Relaxed structures: P6/mmm NdGa2(0001) on Cmc21 Ag2GeS3(100)

6 cells of NdGa2(0001) on 2 of Ag2GeS3(100), with [1-100] along [010]; the film is strained by +1.3% and −4.6% in the plane and +2.5% along its normal. The learned potential PET-MAD placed the film on the substrate, for up to three pairs of terminations. DFT then relaxed up to 6 Å on each side of the interface, with the rest of the substrate held and the rest of the film rigid, and the same atoms of each slab alone.

The interface (32 Ag, 36 Ga, 16 Ge, 18 Nd and 48 S atoms), relaxed in r2SCAN+rVV10:
150
Lattice="0 6.995 0 -12.8606 0 0 0 0 48" pbc="T T F"
S -12.127 2.043 6.922
S -5.697 2.043 6.922
S -8.917 4.957 6.917
S -2.487 4.957 6.917
Ag -9.844 2.766 7.57
Ag -3.414 2.766 7.57
Ag -6.638 4.227 7.566
Ag -0.207 4.227 7.566
Ge -12.65 1.108 8.803
Ge -6.219 1.108 8.803
Ge -9.436 5.888 8.801
Ge -3.006 5.888 8.801
S -8.545 0.989 8.875
S -2.115 0.989 8.875
S -11.761 6.005 8.868
S -5.331 6.005 8.868
S -12.116 2.107 10.67
S -5.685 2.107 10.67
Ag -9.642 2.52 10.652
Ag -3.212 2.52 10.652
Ag -12.854 4.477 10.653
Ag -6.423 4.477 10.653
S -8.899 4.892 10.668
S -2.469 4.892 10.668
S -8.93 1.36 12.838
S -2.5 1.36 12.838
S -12.146 5.635 12.838
S -5.715 5.635 12.838
Ag -6.439 1.037 12.882
Ag -0.008 1.037 12.882
Ag -9.654 5.958 12.882
Ag -3.224 5.958 12.882
Ge -9.464 2.377 14.684
Ge -3.034 2.377 14.684
S -11.8 2.51 14.684
S -5.37 2.51 14.684
S -8.585 4.485 14.684
S -2.155 4.485 14.684
Ge -12.679 4.618 14.684
Ge -6.249 4.618 14.684
Ag -6.439 1.037 16.486
Ag -0.008 1.037 16.486
S -8.93 1.36 16.53
S -2.5 1.36 16.53
S -12.146 5.635 16.53
S -5.715 5.635 16.53
Ag -9.654 5.958 16.486
Ag -3.224 5.958 16.486
S -12.146 2.138 18.693
S -5.715 2.138 18.693
Ag -9.654 2.46 18.737
Ag -3.224 2.46 18.737
Ag -6.439 4.535 18.737
Ag -0.008 4.535 18.737
S -8.93 4.857 18.693
S -2.5 4.857 18.693
S -8.585 0.988 20.539
S -2.155 0.988 20.539
Ge -12.679 1.121 20.539
Ge -6.249 1.121 20.539
Ge -9.464 5.875 20.539
Ge -3.034 5.875 20.539
S -11.8 6.007 20.539
S -5.37 6.007 20.539
Ag -9.654 2.46 22.341
Ag -3.224 2.46 22.341
Ag -6.439 4.535 22.341
Ag -0.008 4.535 22.341
S -12.146 2.138 22.385
S -5.715 2.138 22.385
S -8.93 4.857 22.385
S -2.5 4.857 22.385
Ag -6.305 0.296 23.86
Ag -9.698 6.683 24.003
Ag -1.094 1.304 24.101
Ag -4.215 5.217 24.061
S -3.437 1.337 24.87
S -12.093 6.824 24.97
S -10.783 3.673 25.12
S -6.398 5.158 25.091
S -8.421 1.452 25.205
S -1.536 4.235 25.306
Ge -12.396 4.891 26.002
Ag -2.744 6.392 26.252
Ag -8.58 5.905 26.511
Ag -5.747 0.104 26.64
Ge -9.957 2.22 26.711
Ge -2.981 2.8 26.676
Ge -5.148 4.131 27.392
Ag -11.741 0.698 27.466
S -9.057 3.838 28.119
S -12.145 5.164 28.265
S -5.022 1.751 28.427
S -3.187 5.309 28.514
S -7.726 0.216 28.599
S -0.931 1.662 28.566
Nd -7.307 2.662 29.892
Nd -11.676 2.825 29.91
Nd -9.762 6.126 29.895
Nd -5.388 6.319 29.945
Nd -3.024 2.83 30
Nd -1.089 6.362 30.06
Ga -9.583 1.579 31.942
Ga -5.311 3.973 32.049
Ga -7.494 5.075 32.021
Ga -11.747 0.487 32.096
Ga -3.189 0.483 32.063
Ga -1.021 3.966 32.088
Ga -11.757 5.09 32.191
Ga -5.319 1.598 32.322
Ga -9.612 3.937 32.311
Ga -7.465 0.451 32.353
Ga -1.031 1.606 32.417
Ga -3.175 5.11 32.397
Nd -7.468 2.806 34.336
Nd -9.616 6.295 34.319
Nd -11.737 2.769 34.353
Nd -3.188 2.761 34.362
Nd -5.333 6.254 34.351
Nd -1.022 6.255 34.356
Ga -11.753 0.462 36.491
Ga -7.466 0.462 36.491
Ga -3.179 0.462 36.491
Ga -9.61 1.592 36.491
Ga -5.323 1.592 36.491
Ga -1.036 1.592 36.491
Ga -9.61 3.96 36.491
Ga -5.323 3.96 36.491
Ga -1.036 3.96 36.491
Ga -11.753 5.089 36.491
Ga -7.467 5.089 36.491
Ga -3.18 5.089 36.491
Nd -11.745 2.773 38.746
Nd -7.458 2.773 38.746
Nd -3.171 2.773 38.746
Nd -9.601 6.27 38.746
Nd -5.314 6.27 38.746
Nd -1.028 6.27 38.746
Ga -11.749 0.457 40.79
Ga -7.462 0.457 40.79
Ga -3.175 0.457 40.79
Ga -9.606 1.575 40.796
Ga -5.32 1.575 40.796
Ga -1.033 1.575 40.796
Ga -9.606 3.955 40.79
Ga -5.319 3.955 40.79
Ga -1.032 3.955 40.79
Ga -11.75 5.072 40.796
Ga -7.463 5.072 40.796
Ga -3.176 5.072 40.796

The strained slab of P6/mmm NdGa2(0001) alone (36 Ga and 18 Nd atoms), relaxed in r2SCAN+rVV10:
54
Lattice="0 6.995 0 -12.8606 0 0 0 0 24" pbc="T T F"
Nd -11.876 2.996 6.764
Nd -7.588 2.996 6.764
Nd -3.303 2.996 6.764
Nd -9.731 6.496 6.764
Nd -5.446 6.496 6.764
Nd -1.16 6.496 6.764
Ga -11.876 0.665 8.659
Ga -7.589 0.665 8.661
Ga -3.302 0.665 8.662
Ga -9.733 4.163 8.658
Ga -5.446 4.163 8.66
Ga -1.159 4.163 8.658
Ga -9.732 1.791 8.946
Ga -5.446 1.791 8.946
Ga -1.159 1.791 8.946
Ga -11.876 5.288 8.947
Ga -7.589 5.288 8.946
Ga -3.302 5.288 8.946
Nd -11.876 2.963 11.021
Nd -7.588 2.962 11.021
Nd -3.302 2.963 11.021
Nd -9.732 6.46 11.021
Nd -5.445 6.46 11.021
Nd -1.158 6.46 11.021
Ga -11.877 0.648 13.166
Ga -7.59 0.648 13.166
Ga -3.304 0.648 13.166
Ga -9.734 1.778 13.166
Ga -5.447 1.778 13.166
Ga -1.161 1.778 13.166
Ga -9.734 4.146 13.166
Ga -5.447 4.146 13.166
Ga -1.16 4.146 13.166
Ga -11.878 5.275 13.166
Ga -7.591 5.275 13.166
Ga -3.304 5.275 13.166
Nd -11.869 2.959 15.421
Nd -7.582 2.959 15.421
Nd -3.295 2.959 15.421
Nd -9.726 6.456 15.421
Nd -5.439 6.456 15.421
Nd -1.152 6.456 15.421
Ga -11.873 0.643 17.465
Ga -7.587 0.643 17.465
Ga -3.3 0.643 17.465
Ga -9.731 1.761 17.471
Ga -5.444 1.761 17.471
Ga -1.157 1.761 17.471
Ga -9.73 4.141 17.465
Ga -5.443 4.141 17.465
Ga -1.156 4.141 17.465
Ga -11.874 5.258 17.471
Ga -7.587 5.258 17.471
Ga -3.3 5.258 17.471
